Relaxed point defects in CoPAs (Pbca)

Each is one defect in a periodic cell, named by the atoms that it adds and removes. Nearby atoms may have rearranged, and its site needn't be the most stable one. Unless it was free, the lattice is the bulk crystal's, which may come from another functional.

One interstitial As atom (As33Co32P32, charge -1), loosely relaxed in r2SCAN:
97
Lattice="0 -11.3963 0 0 -5.6982 10.403 -11.3609 -5.6982 0" pbc="T T T"
P -9.297 -15.619 0.739
P -10.536 -12.763 0.733
P -3.616 -9.899 0.738
P -4.872 -7.05 0.749
P -4.881 -12.761 0.751
P -10.569 -7.089 0.791
P -3.629 -4.204 0.765
P -9.226 -9.952 0.878
Co -11.319 -16.422 1.079
Co -8.526 -13.592 1.095
Co -5.618 -10.73 1.108
Co -2.86 -7.873 1.081
Co -5.636 -5.029 1.111
Co -2.878 -2.18 1.133
Co -11.312 -10.761 1.157
Co -8.496 -7.887 1.163
As -0.677 -8.535 1.74
As -6.351 -14.243 1.81
As -7.774 -11.44 1.847
As -2.141 -11.379 1.779
As -6.333 -8.532 1.819
As -7.817 -5.681 1.814
As -2.154 -5.691 1.816
As -0.692 -2.839 1.854
As -10.662 -17.083 3.326
As -9.194 -14.241 3.32
As -10.672 -11.358 3.336
As -4.996 -11.395 3.345
As -3.527 -8.532 3.334
As -3.523 -14.23 3.363
As -9.196 -8.516 3.387
As -4.991 -5.675 3.358
Co -0.067 -7.901 3.905
Co -0.025 -13.548 4.049
Co -2.83 -10.75 4.005
Co -5.705 -7.876 4.048
Co -8.474 -16.419 4.058
Co -5.71 -13.576 4.052
Co -8.47 -10.717 4.069
Co -2.803 -5.023 4.051
P -0.834 -9.929 4.27
P -6.469 -15.599 4.419
P -2.039 -12.752 4.401
P -7.712 -12.747 4.411
P -6.461 -9.902 4.401
P -2.051 -7.067 4.382
P -7.712 -7.041 4.421
P -0.777 -4.175 4.406
As -10.48 -12.816 5.78
P -10.558 -18.536 5.95
P -3.644 -15.711 5.936
P -3.72 -10.117 5.869
P -4.904 -7.174 5.941
P -9.325 -15.73 5.951
P -4.892 -12.883 5.952
P -9.269 -9.988 5.957
Co -0.018 -9.354 6.099
Co -8.533 -17.744 6.315
Co -5.653 -14.902 6.313
Co -2.877 -12.066 6.288
Co -8.463 -12.019 6.331
Co -5.646 -9.214 6.292
Co -11.294 -9.145 6.303
Co -2.909 -6.343 6.284
As -6.361 -17.096 7.007
As -2.156 -14.228 6.996
As -6.337 -11.397 7.027
As -0.686 -11.375 6.986
As -2.27 -8.57 6.978
As -7.806 -8.533 7.017
As -0.802 -5.496 6.968
As -7.845 -14.254 7.05
P -0.209 -7.807 7.591
As -3.535 -17.094 8.544
As -9.177 -11.394 8.546
As -3.522 -11.407 8.544
As -10.66 -19.937 8.551
As -9.177 -17.1 8.558
As -4.993 -14.247 8.55
As -4.981 -8.548 8.556
Co -2.809 -14.892 9.238
Co -0.072 -6.33 9.189
Co -8.472 -20.609 9.255
Co -5.702 -17.762 9.255
As -10.536 -14.316 9.301
Co -5.696 -12.055 9.263
Co -0.012 -12.036 9.262
Co -2.819 -9.229 9.264
Co -8.408 -14.94 9.352
P -7.713 -18.587 9.604
P -6.424 -15.743 9.631
P -0.793 -15.712 9.591
P -7.702 -12.879 9.638
P -2.039 -12.875 9.584
P -6.457 -10.029 9.614
P -0.868 -10.1 9.698
P -2.112 -7.164 9.652

One interstitial As atom (As33Co32P32, charge -3), loosely relaxed in r2SCAN:
97
Lattice="0 -11.3963 0 0 -5.6982 10.403 -11.3609 -5.6982 0" pbc="T T T"
As -6.141 -13.714 0.46
P -4.457 -12.227 0.523
P -9.325 -15.604 0.738
P -10.579 -12.746 0.74
P -9.317 -9.911 0.762
P -3.63 -9.892 0.819
P -10.583 -7.06 0.759
P -4.902 -7.047 0.766
P -3.622 -4.167 0.772
Co -8.566 -13.54 1.033
Co -11.336 -16.423 1.123
Co -11.335 -10.732 1.114
Co -8.585 -7.884 1.123
Co -2.869 -7.853 1.133
Co -5.632 -5.054 1.195
Co -2.831 -2.137 1.154
Co -5.659 -10.608 1.296
As -7.834 -11.358 1.834
As -0.689 -8.524 1.811
As -7.855 -5.729 1.794
As -2.171 -5.657 1.821
As -0.698 -2.837 1.821
As -2.122 -11.351 1.898
As -6.393 -8.491 1.856
As -6.644 -14.669 2.482
As -10.684 -17.093 3.368
As -9.219 -14.249 3.355
As -3.574 -14.212 3.365
As -10.698 -11.386 3.357
As -5.005 -11.405 3.428
As -9.235 -8.552 3.358
As -3.537 -8.542 3.378
As -4.993 -5.719 3.415
Co -8.515 -16.459 4.083
Co -0.052 -13.588 4.066
Co -8.518 -10.748 4.059
Co -2.801 -10.737 4.111
Co -5.732 -7.909 4.06
Co -0.05 -7.885 4.057
Co -2.824 -5.018 4.065
Co -5.696 -13.545 4.195
P -2.069 -12.769 4.433
P -6.488 -9.938 4.408
P -0.793 -9.913 4.427
P -7.754 -7.096 4.404
P -2.059 -7.057 4.412
P -0.815 -4.213 4.418
P -7.737 -12.766 4.461
P -6.457 -15.723 4.61
P -9.346 -10.059 5.95
P -4.898 -7.203 5.928
P -10.595 -18.596 5.957
P -9.315 -15.735 5.957
P -3.631 -15.743 5.985
P -10.588 -12.89 5.959
P -4.877 -12.883 6.042
P -3.643 -10.049 5.964
Co -8.582 -17.786 6.286
Co -11.334 -14.914 6.311
Co -8.579 -12.074 6.32
Co -2.87 -12.066 6.349
Co -11.352 -9.224 6.317
Co -5.659 -9.245 6.271
Co -2.881 -6.388 6.286
Co -5.632 -14.904 6.404
As -6.39 -17.138 6.947
As -2.169 -14.268 7.039
As -6.381 -11.426 7.024
As -0.703 -11.413 7.014
As -7.851 -8.595 6.964
As -2.164 -8.568 7
As -0.708 -5.723 7.011
As -7.837 -14.267 7.055
As -4.969 -8.63 8.401
As -9.296 -17.03 8.497
As -10.711 -19.973 8.556
As -3.532 -17.121 8.553
As -10.691 -14.259 8.566
As -5.029 -14.313 8.623
As -9.224 -11.431 8.561
As -3.545 -11.436 8.578
Co -5.773 -17.827 9.062
Co -8.539 -20.635 9.194
Co -2.813 -9.236 9.228
Co -8.507 -14.924 9.264
Co -2.826 -14.93 9.27
Co -5.724 -12.103 9.262
Co -0.06 -12.062 9.258
Co -0.047 -6.378 9.263
P -7.871 -18.558 9.42
P -0.815 -15.753 9.628
P -7.741 -12.899 9.63
P -2.071 -12.899 9.633
P -6.462 -10.03 9.588
P -0.812 -10.035 9.623
P -2.046 -7.222 9.602
P -6.474 -15.817 9.698

One interstitial As atom (As33Co32P32, charge +2, atomic moments summing to 0.9 μB), loosely relaxed in r2SCAN:
97
Lattice="0 -11.3963 0 0 -5.6982 10.403 -11.3609 -5.6982 0" pbc="T T T"
P -9.302 -15.62 0.738
P -10.539 -12.763 0.732
P -3.624 -9.897 0.739
P -4.88 -12.763 0.758
P -10.561 -7.096 0.806
P -4.873 -7.055 0.752
P -3.638 -4.213 0.777
P -9.225 -9.954 0.876
Co -11.325 -16.44 1.064
Co -8.53 -13.592 1.093
Co -5.621 -10.736 1.107
Co -2.859 -7.877 1.081
Co -5.641 -5.033 1.11
Co -2.868 -2.185 1.121
Co -11.315 -10.759 1.155
Co -8.495 -7.889 1.158
As -0.678 -8.54 1.733
As -6.351 -14.247 1.807
As -7.771 -11.442 1.843
As -2.148 -11.378 1.776
As -6.333 -8.538 1.818
As -7.818 -5.687 1.812
As -2.155 -5.7 1.815
As -0.69 -2.849 1.862
As -10.656 -17.096 3.325
As -9.183 -14.248 3.314
As -10.67 -11.359 3.329
As -4.994 -11.396 3.343
As -3.529 -8.534 3.334
As -3.52 -14.229 3.365
As -9.186 -8.52 3.389
As -4.992 -5.677 3.356
Co -0.067 -7.904 3.921
Co -2.818 -10.749 4.005
Co -8.474 -16.422 4.053
Co -5.702 -13.576 4.052
Co -0.018 -13.563 4.074
Co -8.469 -10.72 4.07
Co -5.7 -7.876 4.055
Co -2.806 -5.022 4.055
P -0.825 -9.934 4.268
P -6.469 -15.598 4.411
P -2.031 -12.754 4.404
P -7.7 -12.748 4.398
P -6.461 -9.899 4.398
P -2.057 -7.057 4.372
P -7.706 -7.043 4.419
P -0.783 -4.183 4.387
As -10.445 -12.841 5.745
P -9.304 -15.736 5.949
P -3.648 -15.7 5.933
P -4.883 -12.883 5.949
P -3.704 -10.119 5.862
P -9.265 -9.99 5.949
P -4.907 -7.161 5.936
P -10.552 -18.541 5.96
Co -11.35 -15.009 6.093
Co -8.531 -17.745 6.316
Co -5.655 -14.898 6.31
Co -2.866 -12.055 6.29
Co -8.463 -12.022 6.321
Co -11.3 -9.165 6.304
Co -5.629 -9.207 6.298
Co -2.908 -6.331 6.289
As -6.362 -17.086 7.013
As -7.839 -14.252 7.046
As -2.163 -14.22 6.998
As -6.333 -11.399 7.025
As -0.676 -11.368 6.99
As -7.805 -8.534 7.014
As -2.351 -8.518 7.029
As -0.807 -5.499 6.974
P -0.23 -7.795 7.582
As -10.655 -19.932 8.55
As -3.547 -17.077 8.546
As -9.167 -11.395 8.543
As -3.523 -11.405 8.549
As -9.176 -17.099 8.561
As -4.995 -14.243 8.552
As -5.007 -8.554 8.567
Co -2.811 -14.894 9.24
Co -0.074 -6.346 9.176
Co -8.475 -20.609 9.253
Co -5.7 -17.764 9.258
Co -8.412 -14.939 9.344
As -10.545 -14.314 9.309
Co -5.697 -12.055 9.263
Co -0.015 -12.032 9.256
Co -2.829 -9.21 9.278
P -7.712 -18.584 9.609
P -6.428 -15.743 9.629
P -0.796 -15.708 9.586
P -7.699 -12.883 9.64
P -2.04 -12.873 9.589
P -6.468 -10.039 9.62
P -0.877 -10.101 9.702
P -2.12 -7.15 9.658

One interstitial As atom (As33Co32P32, charge -2, atomic moments summing to 1 μB), loosely relaxed in r2SCAN:
97
Lattice="0 -11.3963 0 0 -5.6982 10.403 -11.3609 -5.6982 0" pbc="T T T"
As -6.146 -13.722 0.449
P -4.472 -12.238 0.526
P -9.331 -15.601 0.74
P -10.579 -12.743 0.744
P -9.318 -9.913 0.766
P -3.633 -9.884 0.83
P -10.58 -7.058 0.757
P -4.899 -7.051 0.772
P -3.629 -4.173 0.776
Co -8.567 -13.539 1.034
Co -11.338 -16.423 1.12
Co -11.337 -10.73 1.115
Co -8.581 -7.884 1.116
Co -2.866 -7.852 1.132
Co -2.829 -2.138 1.128
Co -5.64 -5.06 1.188
Co -5.657 -10.609 1.295
As -7.834 -11.36 1.835
As -0.688 -8.524 1.815
As -7.86 -5.729 1.796
As -2.17 -5.66 1.824
As -0.694 -2.833 1.818
As -2.122 -11.35 1.893
As -6.393 -8.493 1.857
As -6.648 -14.664 2.471
As -10.686 -17.093 3.367
As -9.221 -14.247 3.36
As -3.57 -14.217 3.361
As -10.697 -11.386 3.36
As -5.006 -11.408 3.428
As -9.234 -8.554 3.357
As -3.536 -8.543 3.381
As -4.995 -5.722 3.414
Co -8.516 -16.459 4.079
Co -0.051 -13.589 4.065
Co -8.516 -10.749 4.061
Co -2.804 -10.739 4.108
Co -5.731 -7.908 4.061
Co -0.049 -7.883 4.059
Co -2.825 -5.021 4.066
Co -5.696 -13.554 4.194
P -2.068 -12.77 4.431
P -6.488 -9.939 4.408
P -0.794 -9.913 4.428
P -7.753 -7.095 4.403
P -2.058 -7.056 4.414
P -0.816 -4.213 4.418
P -7.737 -12.766 4.462
P -6.462 -15.72 4.607
P -4.896 -7.205 5.929
P -10.594 -18.596 5.956
P -9.317 -15.738 5.958
P -3.631 -15.741 5.984
P -10.586 -12.889 5.961
P -4.875 -12.882 6.041
P -9.346 -10.057 5.951
P -3.643 -10.051 5.964
Co -8.581 -17.786 6.286
Co -11.334 -14.913 6.312
Co -8.575 -12.072 6.323
Co -2.871 -12.068 6.348
Co -11.352 -9.223 6.317
Co -5.658 -9.246 6.269
Co -2.88 -6.386 6.293
Co -5.635 -14.904 6.398
As -6.389 -17.139 6.945
As -2.168 -14.268 7.041
As -6.378 -11.424 7.025
As -0.702 -11.413 7.014
As -7.85 -8.593 6.965
As -2.162 -8.569 7.001
As -0.705 -5.72 7.011
As -7.84 -14.266 7.053
As -4.969 -8.63 8.397
As -9.298 -17.027 8.496
As -10.712 -19.971 8.557
As -3.531 -17.118 8.55
As -10.691 -14.258 8.567
As -5.032 -14.312 8.625
As -9.22 -11.43 8.561
As -3.54 -11.434 8.58
Co -5.769 -17.825 9.06
Co -8.54 -20.634 9.203
Co -2.815 -9.233 9.241
Co -8.507 -14.923 9.27
Co -2.83 -14.93 9.281
Co -5.718 -12.097 9.273
Co -0.059 -12.061 9.26
Co -0.042 -6.374 9.261
P -7.873 -18.556 9.42
P -0.816 -15.75 9.627
P -7.736 -12.902 9.626
P -2.066 -12.899 9.634
P -6.466 -10.03 9.581
P -0.812 -10.035 9.625
P -2.037 -7.217 9.589
P -6.474 -15.816 9.699

One interstitial P atom (As32Co32P33, charge +1), loosely relaxed in r2SCAN:
97
Lattice="0 -11.3963 0 0 -5.6982 10.403 -11.3609 -5.6982 0" pbc="T T T"
P -9.953 -14.976 0.394
P -4.821 -12.703 0.731
P -7.831 -15.504 0.766
P -10.574 -12.812 0.795
P -9.314 -9.923 0.779
P -3.631 -9.897 0.773
P -4.878 -7.058 0.771
P -10.546 -7.02 0.771
P -3.625 -4.195 0.76
Co -11.327 -10.723 1.133
Co -5.634 -10.726 1.127
Co -0.034 -10.705 1.124
Co -8.544 -7.902 1.124
Co -2.872 -7.874 1.135
Co -5.646 -5.004 1.109
Co -2.856 -2.175 1.12
Co -8.48 -13.511 1.311
As -2.161 -11.374 1.837
As -6.341 -8.562 1.828
As -2.152 -5.674 1.822
As -0.66 -2.821 1.816
As -6.215 -14.116 1.941
As -7.811 -11.345 1.88
As -0.741 -8.504 1.939
As -7.751 -5.923 2.034
As -10.666 -17.072 3.35
As -3.489 -14.236 3.39
As -10.671 -11.391 3.388
As -4.978 -11.385 3.391
As -9.205 -8.557 3.379
As -3.519 -8.537 3.389
As -4.99 -5.689 3.374
As -9.206 -14.228 3.471
Co -8.489 -16.433 4.107
Co -5.691 -13.582 4.116
Co -0.019 -13.575 4.055
Co -8.478 -10.741 4.088
Co -2.796 -10.733 4.081
Co -5.703 -7.888 4.079
Co -0.037 -7.878 4.133
Co -2.805 -5.035 4.067
P -2.02 -12.752 4.433
P -6.463 -9.92 4.426
P -0.781 -9.913 4.444
P -2.045 -7.056 4.449
P -0.789 -4.215 4.41
P -6.471 -15.62 4.468
P -7.724 -12.768 4.47
P -7.724 -7.095 4.479
P -10.568 -18.591 5.953
P -9.319 -15.74 5.992
P -3.628 -15.739 5.97
P -10.566 -12.888 6.005
P -4.855 -12.899 5.993
P -9.321 -10.054 5.958
P -3.617 -10.043 5.973
P -4.88 -7.187 5.97
Co -8.55 -17.769 6.338
Co -11.326 -14.92 6.349
Co -5.641 -14.922 6.338
Co -8.55 -12.073 6.339
Co -2.855 -12.068 6.331
Co -11.326 -9.232 6.285
Co -5.632 -9.219 6.31
Co -2.872 -6.363 6.327
As -6.364 -17.119 7.041
As -7.833 -14.277 7.038
As -2.148 -14.263 7.012
As -6.363 -11.429 6.98
As -0.672 -11.419 7.031
As -7.828 -8.579 6.96
As -2.142 -8.565 7.026
As -0.685 -5.705 7.015
As -10.715 -19.942 8.501
As -9.202 -11.463 8.535
As -4.949 -8.513 8.53
As -9.193 -17.144 8.594
As -3.516 -17.107 8.571
As -10.672 -14.277 8.593
As -4.992 -14.283 8.573
As -3.5 -11.429 8.578
Co -8.433 -9.293 9.121
Co -5.702 -17.772 9.273
Co -8.485 -14.934 9.289
Co -2.817 -14.916 9.271
Co -5.689 -12.107 9.265
Co -0.019 -12.082 9.255
Co -2.803 -9.215 9.271
Co -0.023 -6.372 9.277
P -6.392 -10.096 9.409
P -6.474 -15.751 9.631
P -0.843 -15.775 9.574
P -7.723 -12.913 9.613
P -2.03 -12.898 9.634
P -0.785 -10.057 9.641
P -2.032 -7.193 9.622
P -7.74 -18.613 9.667

One interstitial P atom (As32Co32P33, charge +3), loosely relaxed in r2SCAN:
97
Lattice="0 -11.3963 0 0 -5.6982 10.403 -11.3609 -5.6982 0" pbc="T T T"
P -9.269 -15.602 0.71
P -10.498 -12.7 0.724
P -4.879 -12.743 0.759
P -9.304 -9.905 0.765
P -3.641 -9.904 0.757
P -10.553 -7.072 0.762
P -4.9 -7.04 0.754
P -3.643 -4.186 0.765
Co -11.339 -16.346 1.131
Co -8.529 -13.57 1.102
Co -11.327 -10.726 1.122
Co -5.648 -10.727 1.114
Co -8.522 -7.891 1.109
Co -2.908 -7.853 1.092
Co -5.64 -5.015 1.11
Co -2.87 -2.169 1.128
As -0.77 -8.345 1.63
As -6.338 -14.229 1.808
As -7.822 -11.38 1.819
As -2.178 -11.385 1.838
As -6.346 -8.539 1.817
As -7.78 -5.682 1.797
As -2.174 -5.645 1.825
As -0.699 -2.853 1.828
As -10.314 -17.662 3.119
P -11.005 -15.494 3.092
As -9.023 -14.216 3.326
As -3.549 -8.526 3.343
As -3.523 -14.23 3.377
As -10.659 -11.378 3.373
As -5.002 -11.389 3.355
As -9.137 -8.637 3.378
As -4.984 -5.698 3.363
Co -8.421 -16.45 4.056
Co -5.703 -13.579 4.082
Co -0.063 -13.639 4.096
Co -8.468 -10.75 4.089
Co -2.861 -10.732 4.09
Co -5.692 -7.897 4.072
Co -0.04 -7.843 4.093
Co -2.812 -5.038 4.075
P -6.437 -15.619 4.431
P -2.048 -12.758 4.439
P -6.455 -9.917 4.435
P -7.685 -7.093 4.44
P -2.08 -7.052 4.424
P -0.8 -4.248 4.446
P -7.633 -12.687 4.503
P -1.065 -9.772 4.641
P -10.576 -18.596 5.976
P -9.314 -15.746 5.961
P -3.64 -15.744 5.975
P -10.545 -12.881 6.007
P -4.884 -12.898 5.989
P -3.663 -10.051 6.013
P -9.319 -10.044 5.992
P -4.884 -7.195 5.975
Co -8.548 -17.765 6.302
Co -5.653 -14.92 6.323
Co -8.544 -12.063 6.342
Co -2.879 -12.067 6.326
Co -11.335 -9.227 6.334
Co -5.657 -9.217 6.331
Co -2.868 -6.376 6.328
Co -11.337 -14.9 6.354
As -6.362 -17.113 7.019
As -7.84 -14.273 7.019
As -2.164 -14.264 7.017
As -6.362 -11.407 7.034
As -0.686 -11.427 7.037
As -7.834 -8.559 7.014
As -0.686 -5.715 7.033
As -2.187 -8.547 7.07
As -10.674 -19.945 8.561
As -9.199 -17.098 8.555
As -3.529 -17.098 8.573
As -10.677 -14.252 8.592
As -5.003 -14.251 8.568
As -9.198 -11.407 8.576
As -3.544 -11.384 8.569
As -4.997 -8.545 8.574
Co -8.481 -20.598 9.255
Co -5.708 -17.754 9.267
Co -8.488 -14.914 9.267
Co -2.825 -14.898 9.264
Co -5.714 -12.055 9.27
Co -0.032 -12.051 9.263
Co -2.811 -9.201 9.288
Co -0.03 -6.339 9.29
P -7.712 -18.575 9.6
P -6.475 -15.732 9.618
P -0.811 -15.714 9.592
P -7.718 -12.892 9.616
P -2.071 -12.866 9.581
P -6.468 -10.027 9.614
P -0.804 -10.03 9.63
P -2.05 -7.168 9.639

One interstitial P atom (As32Co32P33, charge -1), loosely relaxed in r2SCAN:
97
Lattice="0 -11.3963 0 0 -5.6982 10.403 -11.3609 -5.6982 0" pbc="T T T"
P -9.95 -14.994 0.399
P -7.884 -15.464 0.716
P -4.878 -7.041 0.75
P -10.56 -12.821 0.788
P -4.833 -12.71 0.753
P -9.311 -9.914 0.779
P -3.632 -9.897 0.778
P -10.551 -7.007 0.766
P -3.617 -4.202 0.779
Co -11.321 -10.714 1.132
Co -5.635 -10.717 1.128
Co -0.042 -10.696 1.143
Co -8.536 -7.882 1.113
Co -2.864 -7.876 1.131
Co -2.854 -2.173 1.14
Co -5.581 -5.022 1.219
Co -8.475 -13.493 1.318
As -2.162 -11.377 1.842
As -6.326 -8.54 1.816
As -2.143 -5.675 1.826
As -0.659 -2.811 1.813
As -7.807 -11.338 1.875
As -0.733 -8.503 1.939
As -6.197 -14.156 1.963
As -7.729 -5.874 2.007
As -10.66 -17.062 3.354
As -3.489 -14.233 3.399
As -10.666 -11.386 3.38
As -4.975 -11.384 3.391
As -9.197 -8.543 3.367
As -3.519 -8.532 3.385
As -4.972 -5.687 3.393
As -9.201 -14.223 3.472
Co -8.485 -16.43 4.102
Co -5.677 -13.572 4.135
Co -0.015 -13.572 4.05
Co -8.473 -10.735 4.077
Co -2.796 -10.727 4.087
Co -5.701 -7.884 4.081
Co -0.04 -7.872 4.13
Co -2.799 -5.037 4.082
P -2.018 -12.748 4.432
P -6.457 -9.917 4.427
P -0.779 -9.909 4.444
P -0.786 -4.214 4.404
P -6.459 -15.614 4.476
P -7.709 -12.763 4.461
P -7.718 -7.084 4.468
P -2.047 -7.057 4.452
P -9.322 -10.05 5.94
P -10.569 -18.593 5.954
P -9.315 -15.741 5.987
P -3.628 -15.742 5.98
P -10.567 -12.884 5.997
P -4.856 -12.895 6
P -3.618 -10.044 5.979
P -4.882 -7.195 5.979
Co -8.549 -17.77 6.334
Co -11.323 -14.919 6.347
Co -5.636 -14.926 6.346
Co -8.551 -12.073 6.32
Co -2.848 -12.068 6.333
Co -11.332 -9.233 6.274
Co -5.631 -9.222 6.314
Co -2.873 -6.367 6.336
As -7.824 -8.583 6.942
As -6.362 -17.121 7.046
As -7.831 -14.276 7.033
As -2.148 -14.265 7.014
As -6.358 -11.436 6.982
As -0.669 -11.42 7.033
As -2.148 -8.572 7.035
As -0.688 -5.708 7.014
As -10.725 -19.953 8.494
As -9.216 -11.475 8.508
As -9.196 -17.146 8.595
As -3.522 -17.123 8.581
As -10.677 -14.281 8.589
As -4.994 -14.284 8.566
As -3.516 -11.435 8.573
As -4.978 -8.538 8.568
Co -8.476 -9.3 9.038
Co -5.699 -12.13 9.205
Co -5.709 -17.774 9.283
Co -8.487 -14.931 9.286
Co -2.825 -14.926 9.271
Co -0.027 -12.086 9.252
Co -2.812 -9.226 9.272
Co -0.031 -6.381 9.263
P -6.43 -10.113 9.49
P -0.849 -15.783 9.584
P -6.474 -15.75 9.632
P -7.719 -12.91 9.593
P -2.04 -12.9 9.628
P -0.789 -10.059 9.644
P -2.038 -7.206 9.632
P -7.753 -18.636 9.65

One interstitial P atom (As32Co32P33, charge +2, atomic moments summing to 1 μB), loosely relaxed in r2SCAN:
97
Lattice="0 -11.3963 0 0 -5.6982 10.403 -11.3609 -5.6982 0" pbc="T T T"
P -9.256 -15.619 0.717
P -10.495 -12.71 0.717
P -4.905 -7.047 0.747
P -4.88 -12.751 0.762
P -9.3 -9.914 0.771
P -3.64 -9.91 0.751
P -10.543 -7.07 0.781
P -3.637 -4.194 0.771
Co -11.316 -16.384 1.14
Co -8.531 -13.581 1.107
Co -11.324 -10.738 1.126
Co -5.645 -10.733 1.116
Co -8.517 -7.9 1.116
Co -2.915 -7.857 1.063
Co -5.638 -5.024 1.112
Co -2.868 -2.173 1.128
As -0.777 -8.42 1.462
As -6.342 -14.236 1.812
As -7.821 -11.387 1.824
As -2.177 -11.394 1.841
As -6.345 -8.546 1.819
As -7.78 -5.698 1.806
As -2.168 -5.662 1.82
As -0.688 -2.854 1.829
P -11.123 -15.396 3.047
As -10.352 -17.542 3.178
As -9.052 -14.254 3.339
As -3.543 -8.515 3.325
As -3.518 -14.224 3.376
As -10.655 -11.375 3.378
As -4.999 -11.388 3.358
As -9.154 -8.616 3.377
As -4.978 -5.697 3.364
Co -8.403 -16.465 4.065
Co -5.703 -13.58 4.08
Co -0.052 -13.624 4.089
Co -8.468 -10.744 4.089
Co -2.863 -10.715 4.094
Co -5.692 -7.898 4.07
Co -0.016 -7.787 4.147
Co -2.812 -5.031 4.071
P -6.432 -15.621 4.433
P -2.043 -12.744 4.434
P -6.457 -9.917 4.435
P -7.685 -7.099 4.441
P -2.077 -7.049 4.417
P -0.798 -4.237 4.437
P -7.652 -12.701 4.49
P -1.086 -9.707 4.667
P -10.572 -18.595 5.981
P -9.316 -15.749 5.957
P -3.637 -15.742 5.97
P -10.541 -12.884 6.038
P -4.883 -12.894 5.983
P -9.316 -10.045 5.985
P -3.66 -10.047 6.017
P -4.884 -7.194 5.972
Co -8.543 -17.77 6.31
Co -5.649 -14.919 6.323
Co -8.54 -12.06 6.345
Co -2.876 -12.066 6.323
Co -11.331 -9.226 6.327
Co -5.654 -9.217 6.332
Co -2.872 -6.374 6.325
Co -11.323 -14.915 6.392
As -6.36 -17.114 7.022
As -7.84 -14.275 7.021
As -2.16 -14.265 7.01
As -6.362 -11.408 7.032
As -0.681 -11.424 7.04
As -7.833 -8.562 7.016
As -0.685 -5.716 7.04
As -2.182 -8.543 7.079
As -10.671 -19.949 8.556
As -9.197 -17.101 8.559
As -3.527 -17.103 8.571
As -10.67 -14.257 8.61
As -5.006 -14.256 8.563
As -9.199 -11.413 8.58
As -3.55 -11.377 8.563
As -4.996 -8.55 8.576
Co -2.833 -14.903 9.248
Co -8.479 -20.604 9.259
Co -5.705 -17.759 9.269
Co -8.485 -14.921 9.275
Co -5.718 -12.058 9.268
Co -0.031 -12.05 9.256
Co -2.811 -9.203 9.293
Co -0.026 -6.351 9.28
P -7.713 -18.579 9.606
P -6.472 -15.737 9.622
P -0.8 -15.71 9.602
P -7.72 -12.898 9.618
P -2.08 -12.862 9.554
P -6.467 -10.031 9.617
P -0.8 -10.033 9.637
P -2.044 -7.171 9.638

One interstitial P atom (As32Co32P33, charge +4, atomic moments summing to 0.9 μB), loosely relaxed in r2SCAN:
97
Lattice="0 -11.3963 0 0 -5.6982 10.403 -11.3609 -5.6982 0" pbc="T T T"
P -9.262 -15.601 0.703
P -10.495 -12.7 0.718
P -4.875 -12.74 0.755
P -9.306 -9.909 0.763
P -3.642 -9.904 0.755
P -10.561 -7.09 0.753
P -4.898 -7.041 0.754
P -3.645 -4.186 0.763
Co -11.321 -16.356 1.147
Co -8.525 -13.567 1.097
Co -11.328 -10.729 1.121
Co -5.646 -10.725 1.115
Co -8.531 -7.889 1.117
Co -2.907 -7.856 1.093
Co -5.642 -5.016 1.109
Co -2.87 -2.167 1.127
As -0.771 -8.347 1.62
As -6.332 -14.226 1.804
As -7.821 -11.377 1.818
As -2.179 -11.381 1.837
As -6.344 -8.538 1.816
As -7.789 -5.684 1.784
As -2.177 -5.649 1.821
As -0.706 -2.86 1.827
As -10.337 -17.65 3.147
P -10.973 -15.469 3.089
As -9.003 -14.206 3.306
As -3.546 -8.53 3.346
As -3.526 -14.233 3.376
As -10.665 -11.38 3.37
As -5 -11.389 3.355
As -9.125 -8.63 3.381
As -4.989 -5.698 3.362
Co -8.458 -16.456 4.045
Co -5.709 -13.581 4.078
Co -0.055 -13.643 4.093
Co -8.474 -10.75 4.087
Co -2.85 -10.737 4.089
Co -5.693 -7.892 4.073
Co -0.045 -7.851 4.087
Co -2.815 -5.037 4.074
P -6.45 -15.621 4.428
P -2.053 -12.766 4.441
P -6.455 -9.915 4.432
P -2.08 -7.047 4.422
P -0.802 -4.251 4.447
P -7.626 -12.677 4.516
P -7.683 -7.09 4.452
P -1.053 -9.794 4.656
P -10.576 -18.601 5.987
P -9.311 -15.75 5.978
P -3.644 -15.745 5.974
P -10.547 -12.881 6.009
P -4.884 -12.902 5.989
P -3.665 -10.056 6.011
P -9.321 -10.043 5.995
P -4.882 -7.195 5.977
Co -8.551 -17.764 6.304
Co -11.335 -14.9 6.349
Co -5.657 -14.922 6.319
Co -8.546 -12.061 6.343
Co -2.88 -12.07 6.325
Co -11.337 -9.227 6.332
Co -5.657 -9.217 6.328
Co -2.866 -6.376 6.326
As -6.361 -17.112 7.019
As -7.837 -14.27 7.024
As -2.167 -14.267 7.018
As -6.359 -11.406 7.035
As -0.69 -11.432 7.04
As -7.832 -8.56 7.012
As -0.688 -5.714 7.034
As -2.194 -8.547 7.065
As -10.673 -19.944 8.562
As -9.199 -17.094 8.56
As -3.529 -17.097 8.571
As -10.676 -14.251 8.592
As -5.002 -14.25 8.568
As -9.197 -11.405 8.578
As -3.544 -11.382 8.572
As -4.995 -8.543 8.575
Co -8.48 -20.595 9.251
Co -5.706 -17.752 9.266
Co -8.488 -14.91 9.271
Co -2.822 -14.901 9.265
Co -5.713 -12.054 9.271
Co -0.033 -12.049 9.261
Co -2.81 -9.199 9.286
Co -0.027 -6.337 9.296
P -7.708 -18.572 9.595
P -6.474 -15.731 9.618
P -0.808 -15.713 9.596
P -7.717 -12.89 9.618
P -2.072 -12.867 9.58
P -6.467 -10.026 9.611
P -0.805 -10.029 9.629
P -2.048 -7.166 9.639
